Relaxed structures: In(101) on YF3(111) (β-YF3 structure)

The metal film is strained to fit the substrate, and the learned potential PET-MAD placed it. DFT then relaxed the substrate's upper half and the film's two nearest planes, with the rest of the film rigid.

The strained film alone (52 In atoms), relaxed in r2SCAN+rVV10:
52
Lattice="2.4516 7.7232 0 -12.9627 7.7232 0 0 0 31.1755" pbc="T T F"
In -7.134 6.841 17.032
In -2.419 3.269 17.145
In -5.733 3.814 17.077
In -8.564 9.838 17.121
In -0.428 5.604 17.215
In -3.865 6.226 17.195
In 1.462 8.063 17.18
In -11.912 10.387 17.191
In -10.025 12.823 17.213
In -10.478 7.423 17.312
In -1.886 8.565 17.274
In -5.244 9.219 17.258
In -6.611 12.196 17.263
In -6.022 5.606 19.84
In -1.263 2.04 19.942
In -2.649 4.986 19.934
In -7.43 8.551 19.87
In -2.161 10.371 19.929
In -8.859 11.522 19.932
In -10.334 14.521 19.944
In 0.745 4.359 19.958
In -9.362 6.184 20.014
In -0.693 7.344 19.974
In -4.061 7.953 19.991
In -10.816 9.156 19.972
In -5.486 10.939 20.009
In -1.07 3.973 22.689
In -4.439 4.567 22.689
In -7.807 5.161 22.689
In 0.87 6.349 22.689
In -2.498 6.943 22.689
In -5.867 7.537 22.689
In -9.236 8.132 22.689
In -12.604 8.726 22.689
In -0.558 9.32 22.689
In -3.927 9.914 22.689
In -7.295 10.508 22.689
In -10.664 11.102 22.689
In -8.724 13.478 22.689
In 0.374 2.9 25.389
In -2.995 3.494 25.389
In -6.363 4.088 25.389
In -1.055 5.871 25.389
In -4.423 6.465 25.389
In -7.792 7.059 25.389
In -11.16 7.653 25.389
In 0.885 8.247 25.389
In -2.483 8.841 25.389
In -5.852 9.435 25.389
In -9.22 10.029 25.389
In -7.28 12.406 25.389
In -10.649 13 25.389

The substrate's slab alone (72 F and 24 Y atoms), relaxed in r2SCAN+rVV10:
96
Lattice="2.4516 7.7232 0 -12.9627 7.7232 0 0 0 31.1755" pbc="T T F"
F -8.694 6.795 5.5
F -0.987 6.795 5.5
F -11.909 9.052 5.818
F -4.202 9.052 5.818
F -0.97 3.662 6.091
F -3.184 5.338 6.112
F -6.226 11.386 6.091
F -8.44 13.062 6.112
Y -10.653 7.451 6.529
Y -2.945 7.451 6.529
F -8.822 8.984 6.56
F -1.115 8.984 6.56
F -5.092 3.462 6.693
F -10.348 11.185 6.693
Y -7.254 7.324 7.004
Y 0.453 7.324 7.004
Y -2.931 3.373 7.166
Y -8.186 11.096 7.166
F -1.231 1.601 7.388
F -5.026 6.955 7.369
F -6.487 9.325 7.388
F -10.282 14.678 7.369
Y 0.62 2.959 7.475
Y -4.636 10.682 7.475
F -6.847 5.274 7.773
F 0.86 5.274 7.773
F -9.194 6.739 8.098
F -1.487 6.739 8.098
F -10.951 8.944 8.188
F -3.244 8.944 8.188
F -1.248 3.982 8.595
F -6.503 11.705 8.595
F -3.597 4.926 8.676
F -8.853 12.649 8.676
F -3.288 2.166 9.217
F -6.89 7.483 9.17
F 0.817 7.483 9.17
F -8.543 9.89 9.217
F -5.745 3.548 9.325
F -11 11.271 9.325
Y -5.464 5.787 9.659
Y -10.72 13.51 9.659
F 0.08 1.859 9.787
F -5.176 9.582 9.787
F -11.321 7.111 9.885
F -3.614 7.111 9.885
Y -1.919 5.577 10.059
Y -7.174 13.301 10.059
Y -10.697 9.302 10.375
Y -2.99 9.302 10.375
F -7.43 5.317 10.629
F 0.277 5.317 10.629
F -8.992 7.761 10.596
F -1.285 7.761 10.596
Y -1.881 1.395 10.816
Y -7.136 9.118 10.816
F -1.584 3.598 11.156
F -6.84 11.321 11.156
F -4.062 4.945 11.255
F -5.725 7.387 11.299
F 1.982 7.387 11.299
F -9.317 12.669 11.255
F -9.019 9.959 11.784
F -1.312 9.959 11.784
F -11.381 10.891 11.873
F -3.674 10.891 11.873
F -9.351 5.908 12.283
F -1.644 5.908 12.283
F -11.125 8.141 12.361
F -3.418 8.141 12.361
F -0.513 1.879 12.712
F -5.769 9.602 12.712
Y -0.274 4.183 13.036
Y -5.529 11.906 13.036
F -6.135 5.537 13.073
F 1.572 5.537 13.073
F -7.584 7.918 13.117
F 0.124 7.918 13.118
Y -4.436 3.765 13.304
Y -9.691 11.488 13.304
Y -5.356 7.541 13.453
Y 2.351 7.541 13.453
F -2.274 3.677 13.788
F -7.53 11.401 13.788
F -3.791 5.882 13.887
Y -9.668 7.421 13.922
Y -1.961 7.421 13.922
F -9.046 13.605 13.887
F -9.432 9.53 14.356
F -1.725 9.53 14.356
F -11.64 11.208 14.4
F -3.933 11.208 14.4
F -8.424 5.815 14.663
F -0.717 5.815 14.663
F -11.624 8.066 14.96
F -3.917 8.066 14.96

The strained film alone (52 In atoms), relaxed in r2SCAN+rVV10:
52
Lattice="2.4516 7.7232 0 -12.9627 7.7232 0 0 0 31.1755" pbc="T T F"
In -2.401 3.186 16.841
In -5.769 3.78 16.841
In -0.461 5.563 16.841
In -3.829 6.157 16.841
In -7.198 6.751 16.841
In -10.566 7.345 16.841
In 1.479 7.939 16.841
In -1.889 8.533 16.841
In -5.258 9.127 16.841
In -8.626 9.721 16.841
In -11.995 10.315 16.841
In -6.686 12.098 16.841
In -10.055 12.692 16.841
In -1.025 2.12 19.583
In -4.393 2.714 19.583
In 0.915 4.496 19.583
In -2.453 5.09 19.583
In -5.822 5.684 19.583
In -9.19 6.278 19.583
In -0.513 7.467 19.583
In -3.882 8.061 19.583
In -7.25 8.655 19.583
In -10.619 9.249 19.583
In -5.31 11.031 19.583
In -8.679 11.625 19.583
In -10.107 14.596 19.583
In -0.986 3.989 22.333
In -4.354 4.583 22.333
In -7.723 5.177 22.333
In 0.954 6.365 22.333
In -2.414 6.96 22.333
In -5.783 7.554 22.333
In -9.151 8.148 22.333
In -12.52 8.742 22.333
In -0.474 9.336 22.333
In -3.843 9.93 22.333
In -7.211 10.524 22.333
In -10.58 11.118 22.333
In -8.64 13.495 22.333
In 0.458 2.916 25.032
In -2.911 3.51 25.032
In -6.279 4.105 25.032
In -0.971 5.887 25.032
In -4.339 6.481 25.032
In -7.708 7.075 25.032
In -11.076 7.669 25.032
In 0.97 8.263 25.032
In -2.399 8.857 25.032
In -5.768 9.451 25.032
In -9.136 10.045 25.032
In -7.196 12.422 25.032
In -10.565 13.016 25.032
